Relaxed surfaces of Ni3V2O8 (Cmce)

Miller indices refer to the conventional cell with roughly a = 5.9 Å, b = 11.4 Å, c = 8.2 Å. A slab's termination, or an adsorbate's site, needn't be the most stable one. Unless it was free, the lattice is the bulk crystal's, which may come from another functional.

A (110) slab with OH added as an adsorbate (1 H, 12 Ni, 33 O and 8 V atoms, net moment 1 μB), relaxed in r2SCAN with the first 27 atoms held:
54
Lattice="6.3989 0 0 -0.0024 8.1946 0 0 0 26.0907" pbc="T T F"
O 0.246 3.873 5.914
O 4.784 2.113 6.662
V 6.131 3.038 7.159
Ni 3.064 2.333 7.323
O 2.791 4.212 7.29
O 1.149 1.897 7.764
O 1.02 6.309 7.965
Ni 0.921 0.008 8.074
O 5.637 4.148 8.454
V 2.25 5.157 8.539
Ni 5.512 6.083 8.568
O 5.432 8.113 8.594
O 3.48 1.846 9.179
O 3.616 6.037 9.168
O 1.578 4.101 9.731
V 4.792 0.946 9.824
Ni 1.635 2.086 9.839
O 1.48 0.061 9.945
O 6.037 2.066 10.448
Ni 6.067 4.091 10.436
O 6.071 6.122 10.54
Ni 4.074 6.154 11.109
O 4.243 8.179 11.109
O 4.15 4.119 11.194
V 0.914 7.235 11.201
O 2.134 2.229 11.763
O 2.223 6.326 11.828
O 0.225 0.027 12.401
V 3.451 3.136 12.387
Ni 0.284 2.059 12.504
O 0.106 4.083 12.526
O 4.695 2.019 12.996
Ni 4.711 0.018 13.135
O 4.754 6.174 13.173
O 2.908 4.147 13.637
Ni 2.762 6.148 13.733
O 2.793 0.019 13.847
V 5.963 5.024 13.816
O 0.904 5.934 14.411
O 0.722 1.913 14.507
O 5.164 0.14 15.133
V 2.121 1.008 15.066
Ni 5.259 2.013 15.108
O 5.286 3.982 15.055
O 3.373 2.162 15.621
Ni 3.379 4.094 15.687
O 3.359 6.075 15.762
Ni 1.513 6.262 16.297
O 1.634 8.121 16.267
H 0.947 3.956 16.438
V 4.782 7.181 16.41
O 1.751 4.452 16.649
O 6.185 6.282 16.878
O 4.264 7.956 17.684

A (110) slab (12 Ni, 32 O and 8 V atoms, net moment 8 μB), relaxed in HSE06+D4 with the first 27 atoms held:
52
Lattice="6.3989 0 0 -0.0024 8.1946 0 0 0 26.0907" pbc="T T F"
O 0.246 3.873 5.914
O 4.784 2.113 6.662
V 6.131 3.038 7.159
Ni 3.064 2.333 7.323
O 2.791 4.212 7.29
O 1.149 1.897 7.764
O 1.02 6.309 7.965
Ni 0.921 0.008 8.074
O 5.637 4.148 8.454
V 2.25 5.157 8.539
Ni 5.512 6.083 8.568
O 5.432 8.113 8.594
O 3.48 1.846 9.179
O 3.616 6.037 9.168
O 1.578 4.101 9.731
V 4.792 0.946 9.824
Ni 1.635 2.086 9.839
O 1.48 0.061 9.945
O 6.037 2.066 10.448
Ni 6.067 4.091 10.436
O 6.071 6.122 10.54
Ni 4.074 6.154 11.109
O 4.243 8.179 11.109
O 4.15 4.119 11.194
V 0.914 7.235 11.201
O 2.134 2.229 11.763
O 2.223 6.326 11.828
V 3.438 3.139 12.363
O 0.219 8.189 12.376
Ni 0.272 2.06 12.479
O 0.1 4.106 12.512
O 4.659 2.04 13.03
O 4.718 6.16 13.16
Ni 4.667 8.189 13.162
O 2.874 4.138 13.598
V 5.946 5.05 13.771
Ni 2.705 6.19 13.755
O 2.746 0.027 13.876
O 0.737 1.942 14.423
O 0.845 5.932 14.411
V 2.091 1.079 15.049
Ni 5.237 1.988 15.038
O 5.307 4.039 14.986
O 5.093 0.044 15.15
Ni 3.402 4.119 15.495
O 3.306 2.223 15.62
O 3.177 6.01 15.831
O 1.552 0.164 16.291
Ni 1.246 6.465 16.269
V 4.586 7.142 16.43
O 5.913 6.22 16.929
O 4.079 7.971 17.661

A (110) slab with OH added as an adsorbate (1 H, 12 Ni, 33 O and 8 V atoms, net moment 1 μB), relaxed in HSE06+D4 with the first 27 atoms held:
54
Lattice="6.3989 0 0 -0.0024 8.1946 0 0 0 26.0907" pbc="T T F"
O 0.246 3.873 5.914
O 4.784 2.113 6.662
V 6.131 3.038 7.159
Ni 3.064 2.333 7.323
O 2.791 4.212 7.29
O 1.149 1.897 7.764
O 1.02 6.309 7.965
Ni 0.921 0.008 8.074
O 5.637 4.148 8.454
V 2.25 5.157 8.539
Ni 5.512 6.083 8.568
O 5.432 8.113 8.594
O 3.48 1.846 9.179
O 3.616 6.037 9.168
O 1.578 4.101 9.731
V 4.792 0.946 9.824
Ni 1.635 2.086 9.839
O 1.48 0.061 9.945
O 6.037 2.066 10.448
Ni 6.067 4.091 10.436
O 6.071 6.122 10.54
Ni 4.074 6.154 11.109
O 4.243 8.179 11.109
O 4.15 4.119 11.194
V 0.914 7.235 11.201
O 2.134 2.229 11.763
O 2.223 6.326 11.828
V 3.438 3.143 12.369
O 0.221 8.184 12.383
Ni 0.287 2.064 12.52
O 0.091 4.118 12.548
O 4.645 2.037 12.976
Ni 4.677 0.012 13.141
O 4.733 6.167 13.188
O 2.899 4.127 13.636
Ni 2.729 6.165 13.736
V 5.944 5.041 13.819
O 2.743 0.039 13.851
O 0.858 5.945 14.402
O 0.712 1.902 14.521
O 5.291 4.006 15.033
O 5.131 0.117 15.131
V 2.083 0.997 15.071
Ni 5.23 2.011 15.111
O 3.32 2.112 15.617
Ni 3.279 4.076 15.601
O 3.287 6.123 15.782
Ni 1.462 6.288 16.311
O 1.575 8.137 16.263
V 4.731 7.191 16.4
H 0.802 4.062 16.542
O 1.652 4.502 16.642
O 6.122 6.292 16.856
O 4.243 7.985 17.654

A (113) slab (30 Ni, 80 O and 20 V atoms, net moment 20 μB), relaxed in r2SCAN+U:
130
Lattice="6.4236 0 0 1.7588 17.7841 0 0 0 28.4558" pbc="T T F"
O 3.738 16.011 7.349
O 1.561 6.202 7.812
O 1.282 1.127 8.296
O 2.679 13.763 8.343
V 3.03 15.413 8.633
Ni 5.952 0.475 8.7
O 3.94 0.132 8.77
O 1.351 8.936 8.83
O 6.676 4.117 8.867
O 7.998 16.383 9.03
V 1.114 5.561 9.191
Ni 5.914 8.479 9.176
V 2.602 1.125 9.341
O 3.991 8 9.358
Ni 2.373 12.279 9.42
O 3.275 2.713 9.627
Ni 5.188 3.249 9.563
Ni 6.168 16.157 9.716
O 7.006 11.668 9.767
V 2.612 8.953 9.928
O 6.275 6.711 9.96
O 4.278 15.511 10.013
O 3.101 10.612 10.184
O 2.549 5.398 10.253
Ni 4.327 6.237 10.303
O 5.679 1.525 10.361
O 6.622 14.46 10.725
O 2.005 0.524 10.849
O 5.881 9.429 10.894
Ni 4.736 13.85 11.037
O 5.035 4.362 11.178
V 6.461 11.016 11.185
O 2.73 13.255 11.153
Ni 3.023 3.819 11.387
O 1.945 8.337 11.395
O 6.106 17.166 11.504
O 5.168 12.044 11.679
V 4.988 0.919 11.814
Ni 6.438 7.623 11.769
Ni 4.143 16.534 11.782
O 1.162 3.255 11.916
V 1.483 14.345 11.859
Ni 3.316 11.469 12.077
O 4.478 6.97 12.16
O 2.195 15.86 12.152
O 3.74 2.037 12.433
V 6.312 4.279 12.448
O 1.341 10.954 12.428
Ni 1.736 1.463 12.663
O 6.894 5.85 12.72
O 4.58 14.763 12.791
O 6.274 0.776 12.923
O 3.876 9.845 13.118
O 3.2 4.761 13.258
Ni 1.997 9.137 13.282
O 7.322 13.689 13.311
V 3.778 6.328 13.571
O 6.421 8.575 13.563
O 4.126 17.47 13.593
O 5.625 3.677 13.882
O 3.287 12.559 13.872
Ni 2.129 16.91 13.929
O 2.488 7.344 14.062
Ni 3.696 2.976 14.228
V 5.166 9.669 14.23
Ni 1.364 11.868 14.228
V 3.985 14.067 14.226
O 6.663 16.391 14.394
Ni 7.022 6.825 14.526
O 1.767 2.274 14.574
O 5.864 11.176 14.584
O 5.025 6.265 14.863
O 2.73 15.16 14.892
V 5.373 17.407 14.885
O 1.829 10.046 15.145
O 4.192 1.19 15.198
Ni 7.154 14.598 15.174
O 5.275 13.891 15.338
O 1.118 5.175 15.533
O 0.498 0.101 15.735
O 4.572 8.972 15.665
Ni 5.656 4.489 15.792
V 1.08 1.672 16.008
O 3.652 3.914 16.023
O 1.386 12.782 16.028
O 6.956 7.876 16.304
O 4.673 16.766 16.296
Ni 5.836 12.266 16.378
O 6.23 2.696 16.54
V 2.404 5.032 16.642
V 1.244 9.39 16.597
Ni 5.008 7.202 16.674
Ni 2.713 16.112 16.687
O 3.983 11.691 16.776
O 3.045 6.569 16.952
Ni 4.37 2.132 17.068
O 7.206 15.399 17.06
O 2.358 1.589 17.278
O 6.422 10.481 17.302
V 2.69 12.719 17.271
Ni 4.415 9.885 17.419
O 5.387 5.428 17.607
O 3.27 14.306 17.562
O 2.53 9.275 17.731
O 1.714 4.426 18.095
O 4.843 0.553 18.203
Ni 4.824 17.498 18.152
O 6.05 13.123 18.272
O 4.873 8.224 18.443
V 6.539 14.782 18.528
O 2.876 17.024 18.496
Ni 2.983 7.578 18.74
O 2.145 12.067 18.689
O 4.117 3.238 18.829
Ni 2.204 2.702 18.893
Ni 6.778 11.456 19.036
V 4.79 4.826 19.115
O 5.16 15.735 19.098
V 6.278 0.39 19.265
Ni 3.237 15.256 19.279
O 1.153 7.352 19.425
O 0.716 1.834 19.588
O 7.8 14.799 19.626
O 3.452 5.819 19.685
Ni 1.44 5.477 19.756
V 6.121 8.322 19.823
O 6.472 9.972 20.113
O 6.11 4.824 20.16
O 7.59 17.533 20.643
O 5.413 7.725 21.106

A (131) slab (24 Ni, 64 O and 16 V atoms, net moment 16 μB), relaxed in r2SCAN+U:
104
Lattice="10.144 0 0 4.9626 9.1922 0 0 0 27.9936" pbc="T T F"
O 8.447 6.756 7.375
O 5.207 3.065 8.035
Ni 4.5 4.774 8.017
O 5.553 6.262 8.107
O 10.905 6.245 8.312
V 9.246 6.498 8.721
O 6.436 8.731 8.862
O 7.57 2.175 9.211
O 2.423 2.326 9.266
O 3.146 4.957 9.348
Ni 12.413 6.694 9.288
V 5.555 7.419 9.349
V 5.909 2.63 9.502
O 13.969 7.904 9.518
Ni 3.068 0.426 9.555
O 8.504 5.071 9.566
O 9.166 8.011 9.699
Ni 8.414 0.495 9.797
Ni 9.173 3.285 9.95
O 4.909 1.329 10.199
V 2.371 3.646 10.235
O 9.947 1.466 10.427
O 5.847 3.962 10.562
O 10.902 4.058 10.634
O 6.251 6.811 10.829
Ni 10.627 8.709 10.793
O 11.706 7.062 11.082
Ni 7.408 5.197 11.212
O 7.308 0.606 11.419
O 2.341 0.652 11.422
V 0.728 1.048 11.842
O 3.252 3.305 11.768
O 8.278 3.31 11.81
Ni 4.046 1.436 12.173
O 3.915 6.085 12.207
O 9.008 6.106 12.235
V 7.364 1.94 12.503
Ni 4.888 4.245 12.456
Ni 9.937 4.258 12.516
O 9.72 8.781 12.524
V 12.464 6.556 12.55
O 4.911 8.892 12.576
O 5.761 2.41 12.786
O 10.862 2.432 12.838
Ni 5.664 7.045 12.752
O 6.515 5.182 13.182
O 11.571 5.184 13.256
V 8.985 7.432 13.291
O 7.364 7.82 13.627
Ni 2.335 3.34 13.67
O 12.451 7.833 13.665
O 8.108 1.439 13.953
O 3.325 1.621 14.041
O 3.945 4.419 14.329
Ni 14.061 8.912 14.324
O 9.032 4.433 14.366
V 7.411 4.82 14.702
O 4.825 7.069 14.738
O 9.881 7.07 14.812
O 0.572 0.628 15.155
O 5.673 0.65 15.208
Ni 10.732 5.207 15.242
O 11.485 3.361 15.418
V 3.932 5.697 15.444
V 4.07 1.12 15.49
O 6.676 3.471 15.47
Ni 6.459 7.995 15.478
Ni 11.508 8.008 15.538
Ni 7.387 1.624 15.821
O 7.388 6.147 15.758
O 12.481 6.167 15.786
V 10.705 2.012 16.152
O 8.118 8.943 16.183
O 13.145 8.947 16.226
O 9.092 2.408 16.571
O 4.126 2.454 16.575
Ni 8.989 7.055 16.782
O 4.69 5.19 16.911
Ni 5.769 3.544 17.201
O 10.145 5.442 17.164
O 5.494 8.194 17.359
O 10.549 8.29 17.432
O 1.486 1.594 17.566
O 6.525 1.731 17.795
V 14.025 8.607 17.759
Ni 7.223 8.967 18.044
Ni 3.019 2.565 18.196
O 7.23 4.241 18.294
Ni 8.366 2.634 18.438
O 7.893 7.181 18.428
V 5.525 0.43 18.491
O 2.427 4.348 18.476
V 10.841 4.833 18.645
O 13.25 7.296 18.646
O 9.01 0.734 18.728
Ni 3.983 5.558 18.705
O 3.863 0.885 18.782
O 9.96 3.522 19.132
V 7.15 5.754 19.273
O 5.491 6.008 19.682
O 10.844 5.991 19.886
Ni 11.896 7.478 19.976
O 11.189 9.187 19.958
O 7.949 5.497 20.619

A (110) slab (12 Ni, 32 O and 8 V atoms, net moment 8 μB), relaxed in r2SCAN+U:
52
Lattice="6.4236 0 0 0 8.2378 0 0 0 26.1446" pbc="T T F"
O 0.222 3.881 7.171
O 4.783 2.118 7.908
V 6.123 3.044 8.412
O 2.769 4.253 8.544
Ni 3.041 2.353 8.57
O 1.118 1.899 9.016
O 0.983 6.332 9.216
Ni 0.879 8.237 9.335
O 5.616 4.15 9.703
V 2.214 5.183 9.793
Ni 5.484 6.102 9.818
O 5.402 8.157 9.862
O 3.465 1.844 10.444
O 3.576 6.062 10.427
O 1.549 4.124 10.981
V 4.768 0.945 11.092
Ni 1.601 2.09 11.101
O 1.437 0.041 11.227
O 6.013 2.062 11.714
Ni 6.045 4.103 11.699
O 6.05 6.15 11.812
Ni 4.04 6.176 12.382
O 4.213 8.227 12.372
O 4.11 4.118 12.475
V 0.865 7.26 12.474
O 2.101 2.237 13.043
O 2.172 6.356 13.103
V 3.408 3.142 13.669
O 0.164 8.236 13.669
Ni 0.229 2.058 13.762
O 0.059 4.111 13.776
O 4.645 2.032 14.333
O 4.682 6.182 14.432
Ni 4.65 8.222 14.445
O 2.831 4.161 14.912
Ni 2.673 6.213 15.047
V 5.927 5.065 15.055
O 2.721 0.009 15.164
O 0.697 1.949 15.717
O 0.808 5.964 15.705
Ni 5.215 1.988 16.329
O 5.287 4.042 16.283
O 5.081 0.035 16.44
V 2.059 1.07 16.352
Ni 3.382 4.126 16.805
O 3.29 2.22 16.929
O 3.154 6.028 17.13
O 1.505 0.143 17.602
Ni 1.221 6.481 17.576
V 4.57 7.171 17.733
O 5.908 6.243 18.242
O 4.049 8.013 18.971

A (130) slab (24 Ni, 64 O and 16 V atoms, net moment 16 μB), relaxed in r2SCAN+U:
104
Lattice="8.2378 0 0 0 10.552 0 0 0 28.9441" pbc="T T F"
O 0.087 5.144 7.386
O 6.221 6.789 7.382
Ni 1.677 4.458 7.901
O 2.054 2.657 8.084
V 7.31 6.168 8.349
O 0.301 0.609 8.473
O 5.981 9.338 8.923
O 0.14 7.526 8.954
Ni 7.87 9.415 9.006
V 1.083 1.877 9.228
O 3.822 7.644 9.177
Ni 1.992 7.219 9.425
O 2.29 5.279 9.533
O 6.469 5.234 9.631
O 0.028 3.036 9.974
V 4.917 8.626 10
O 4.234 3.318 10.129
Ni 6.289 3.326 10.087
O 2.177 1.248 10.518
Ni 4.196 1.307 10.611
O 6.167 1.358 10.604
O 3.971 9.918 10.718
V 3.197 4.499 10.805
O 0.014 9.982 10.885
Ni 2.027 9.842 11.081
O 5.88 7.809 11.23
O 1.873 7.875 11.271
Ni 6.188 5.867 11.506
O 4.111 5.652 11.616
V 7.259 0.577 11.706
O 0.028 5.865 11.735
Ni 0.035 3.789 12.011
O 2.069 3.794 11.998
O 6.241 3.81 12.086
O 0.035 1.769 12.391
Ni 2.071 1.762 12.54
O 4.113 1.932 12.519
V 0.976 7.051 12.491
O 6.341 10.321 12.914
O 2.206 10.353 12.972
Ni 6.158 8.343 13.152
V 5.128 3.06 13.281
O 8.218 8.172 13.286
O 4.104 8.358 13.397
O 6.145 6.3 13.617
O 2.101 6.301 13.664
Ni 4.123 6.304 13.653
O 4.131 4.262 13.954
O 0.035 4.415 13.998
Ni 2.075 4.256 14.099
V 3.143 9.538 14.153
O 6.031 2.241 14.483
O 1.912 2.281 14.46
Ni 6.194 0.264 14.847
V 7.263 5.535 14.789
O 4.153 0.106 14.944
O 0.014 0.262 14.989
Ni 0.005 8.771 15.291
O 2.026 8.774 15.326
O 6.221 8.773 15.28
O 8.222 6.713 15.547
V 1.011 1.463 15.664
O 4.101 6.902 15.659
Ni 2.038 6.732 15.789
O 6.325 4.721 15.97
O 2.224 4.752 16.031
O 8.232 2.59 16.428
Ni 6.192 2.761 16.401
V 5.095 8.025 16.454
O 4.155 2.751 16.553
O 2.123 0.711 16.857
Ni 4.155 0.732 16.935
O 6.189 0.728 16.944
V 3.142 3.944 17.238
O 4.146 9.211 17.209
O 8.233 9.421 17.326
Ni 2.071 9.204 17.441
O 5.991 7.2 17.673
O 1.762 7.261 17.713
Ni 6.143 5.231 17.86
V 7.318 0.023 18.136
O 4.135 5.093 18.061
O 8.087 5.155 18.226
Ni 0.08 3.213 18.335
O 2.051 3.163 18.338
O 6.296 3.273 18.427
O 0.118 1.202 18.815
Ni 2.176 1.194 18.856
V 0.797 6.447 18.943
O 4.15 1.483 18.968
O 2.355 9.837 19.314
O 6.41 9.799 19.408
Ni 6.115 7.859 19.516
V 5.204 2.642 19.716
O 7.944 7.434 19.765
Ni 3.746 5.652 19.938
O 1.857 5.733 20.02
O 4.264 7.544 20.004
O 4.419 3.908 20.472
V 3.194 8.903 20.599
O 6.176 1.864 20.859
Ni 5.795 0.063 21.043
O 2.103 8.285 21.566
O 4.206 9.932 21.56

A (111) slab (18 Ni, 48 O and 12 V atoms, net moment 12 μB), relaxed in r2SCAN+U with the first 30 atoms held:
78
Lattice="6.4236 0 0 2.7275 9.7705 0 0 0 27.8487" pbc="T T F"
O 6.237 1.535 11.625
Ni 3.696 4.121 11.71
Ni 5.06 9.006 11.71
O 7.579 6.706 11.794
Ni 5.698 6.195 12.287
O 1.769 3.698 12.359
O 3.133 8.595 12.367
O 2.337 0.942 12.8
O 3.692 5.829 12.797
V 2.441 7.118 12.849
Ni 0.33 0.634 13.347
O 4.171 3.039 13.418
O 5.535 7.913 13.411
O 6.215 5.014 13.83
V 3.587 1.533 13.947
V 7.501 3.883 13.901
O 4.874 0.402 14.019
O 6.917 2.377 14.431
O 8.281 7.274 14.438
Ni 4.334 4.782 14.502
O 2.328 4.474 15.048
V 4.951 8.068 15
O 3.7 9.357 15.052
O 2.896 1.718 15.489
O 4.26 6.592 15.482
Ni 8.118 8.992 15.561
Ni 0.969 1.296 16.139
Ni 2.332 6.181 16.139
O 6.237 8.48 16.055
O 4.851 3.881 16.223
O 3.827 9.532 7.375
Ni 4.96 2.076 7.666
O 3.088 1.791 7.765
O 4.292 6.599 8.025
Ni 8.515 9.048 8.052
O 6.496 8.85 8.229
V 2.447 0.205 8.307
O 5.049 3.777 8.372
O 5.6 0.96 9.018
Ni 3.098 3.496 8.981
O 6.906 5.81 9.02
O 1.215 3.199 9.521
V 6.331 4.355 9.516
V 3.76 6.706 9.517
O 2.429 7.848 9.47
O 1.94 0.347 9.932
O 3.197 5.137 10.025
Ni 6.989 7.554 10.001
V 4.938 1.102 10.628
O 3.705 2.383 10.628
O 5.09 7.318 10.626
Ni 1.701 2.046 11.109
O 5.633 4.531 11.067
O 7 9.408 11.089
O 5.454 0.857 16.79
Ni 2.98 3.367 16.751
O 6.856 5.824 16.774
O 0.998 2.997 17.197
V 6.181 4.308 17.214
O 2.368 7.89 17.284
Ni 6.78 7.59 17.76
O 1.485 0.231 17.867
O 2.75 5.079 17.902
V 4.746 1.073 18.344
O 3.405 2.171 18.323
O 4.951 7.327 18.416
V 3.67 8.478 18.367
O 5.619 4.424 18.761
Ni 1.458 2.038 18.909
O 6.93 9.261 18.977
O 5.963 1.633 19.328
V 2.258 5.158 19.537
O 7.299 6.449 19.744
Ni 5.32 5.981 19.795
O 1.722 3.663 20.016
O 3.173 8.6 19.982
Ni 7.816 8.203 20.247
O 3.575 5.654 20.48

A (010) slab (12 Ni, 32 O and 8 V atoms, net moment 8 μB), relaxed in r2SCAN+U:
52
Lattice="5.9195 0 0 0 8.2378 0 0 0 25.9878" pbc="T T F"
O 2.958 5.848 7.343
O 0.002 6.509 7.343
O 1.443 0.166 8.682
O 4.481 0.167 8.679
O 1.517 3.953 8.682
O 4.399 3.952 8.679
V 2.959 5.003 8.668
V 0.001 7.353 8.668
Ni 1.48 2.059 8.9
Ni 4.44 2.059 8.906
Ni 5.918 4.17 10.056
O 2.96 6.192 10.079
O 5.919 6.165 10.079
Ni 2.961 8.187 10.056
O 2.958 2.009 10.219
O 0.001 2.11 10.219
O 1.577 4.13 11.48
O 4.343 4.131 11.478
Ni 1.48 6.178 11.547
Ni 4.44 6.178 11.549
O 1.383 8.227 11.48
O 4.536 8.226 11.478
V 0 0.951 11.623
V 2.96 3.168 11.623
O 0 5.983 12.921
O 2.96 6.374 12.921
O 0 1.864 13.067
O 2.96 2.255 13.067
Ni 1.48 2.059 14.441
Ni 4.44 2.059 14.439
V 0 5.07 14.365
V 2.96 7.287 14.365
O 1.577 0.011 14.508
O 4.343 0.012 14.509
O 1.383 4.108 14.508
O 4.536 4.107 14.509
O 2.958 6.127 15.768
O 0.001 6.229 15.768
Ni 5.918 0.051 15.932
O 5.919 2.046 15.909
O 2.96 2.073 15.909
Ni 2.961 4.068 15.932
Ni 1.48 6.178 17.087
Ni 4.44 6.178 17.082
V 2.959 0.884 17.32
V 0.001 3.235 17.32
O 1.443 4.285 17.306
O 4.481 4.286 17.309
O 1.517 8.072 17.306
O 4.399 8.071 17.309
O 2.958 1.729 18.645
O 0.002 2.39 18.645

A (150) slab (30 Ni, 80 O and 20 V atoms, net moment 20 μB), relaxed in r2SCAN+U:
130
Lattice="8.2378 0 0 0 15.859 0 0 0 27.3518" pbc="T T F"
O 1.973 14.684 7.39
O 6.19 8.286 7.919
O 0.25 12.776 8.103
O 0.023 6.658 8.275
O 2.461 1.637 8.371
V 1.042 14.208 8.578
Ni 1.647 6.176 8.896
V 7.275 7.89 8.998
O 5.965 10.996 8.991
Ni 7.854 11.204 8.961
O 8.141 15.542 9.073
O 4.339 15.66 9.161
O 0.127 9.318 9.303
Ni 6.264 15.474 9.261
O 1.883 4.414 9.422
V 3.293 1.164 9.619
O 3.815 9.403 9.59
Ni 1.964 9.117 9.866
O 2.152 13.786 10.008
O 4.312 2.546 10.139
O 8.131 2.617 10.149
Ni 4.144 13.827 10.061
O 6.137 13.75 10.143
V 4.901 10.546 10.189
Ni 6.205 2.493 10.341
O 2.234 7.238 10.382
O 6.426 7.248 10.458
O 3.939 11.949 10.597
V 0.953 3.887 10.703
O 0.009 12.003 10.766
Ni 0.089 0.649 10.868
O 2.088 0.71 10.94
Ni 2 11.984 10.935
O 6.263 0.651 11.029
O 0.001 5.198 11.256
O 4.192 5.442 11.279
Ni 6.23 5.495 11.27
V 7.274 13.285 11.365
O 5.872 10.02 11.578
O 1.842 10.082 11.571
O 0.035 14.62 11.726
V 3.155 6.71 11.77
Ni 2.072 14.678 11.85
O 4.116 14.799 11.849
O 2.103 3.453 12.005
Ni 4.122 3.486 11.976
O 6.162 3.551 12.012
Ni 6.173 8.182 12.202
V 5.126 0.187 12.373
O 4.097 7.975 12.362
O 8.233 8.198 12.436
O 4.165 1.538 12.728
O 0.028 1.744 12.742
O 2.214 12.828 12.713
O 6.367 12.774 12.735
Ni 2.093 1.559 12.842
V 0.961 9.505 12.925
O 2.041 6.229 13.073
Ni 0.017 6.253 13.132
O 6.229 6.259 13.144
V 7.28 2.977 13.341
Ni 6.161 10.903 13.356
O 8.217 10.748 13.524
O 4.116 10.935 13.54
O 1.909 15.576 13.632
O 6.028 15.516 13.72
O 8.234 4.296 13.813
O 4.101 4.486 13.827
Ni 2.043 4.33 13.99
V 3.16 12.254 14.01
O 2.109 8.973 14.206
Ni 4.135 8.979 14.222
O 6.159 9.003 14.275
V 5.081 5.729 14.426
Ni 6.211 13.673 14.511
O 6.334 2.403 14.638
O 2.252 2.459 14.617
O 4.145 13.487 14.608
O 0.047 13.696 14.621
O 4.113 7.036 14.914
O 8.218 7.256 14.986
V 1.008 15.045 14.98
Ni 2.055 7.049 15.153
O 2.04 11.682 15.341
O 6.22 11.779 15.346
Ni 0 11.746 15.369
O 8.236 0.433 15.508
Ni 6.193 0.554 15.501
O 4.156 0.613 15.628
V 7.273 8.522 15.578
O 1.755 5.211 15.771
O 5.962 5.151 15.779
V 3.159 1.949 15.986
Ni 2.114 9.737 16.08
O 0.072 9.788 16.07
O 4.119 10.034 16.097
O 2.146 14.58 16.323
Ni 6.12 3.247 16.415
O 6.206 14.523 16.412
Ni 4.206 14.585 16.486
O 4.132 3.233 16.589
V 5.072 11.346 16.648
O 8.059 3.282 16.757
O 2.309 7.984 16.894
O 6.351 7.997 16.966
Ni 2.087 12.737 17.013
O 2.025 1.485 17.208
V 0.782 4.688 17.16
O 4.014 12.617 17.201
O 0.192 12.687 17.208
Ni 0.031 1.402 17.298
O 6.276 1.445 17.344
Ni 6.086 6.117 17.482
V 7.412 14.068 17.731
O 7.936 5.834 17.758
O 6.004 10.819 17.928
O 4.249 5.919 18.06
Ni 2.147 15.619 18.087
O 0.224 15.428 18.194
O 4.023 15.552 18.281
Ni 3.734 4.025 18.392
O 1.846 4.241 18.359
V 3.157 7.345 18.357
Ni 5.763 9.056 18.454
V 5.165 1.024 18.775
O 6.582 13.592 18.98
O 4.137 8.584 19.076
O 4.375 2.458 19.25
O 2.071 6.951 19.436
O 6.098 0.547 19.961
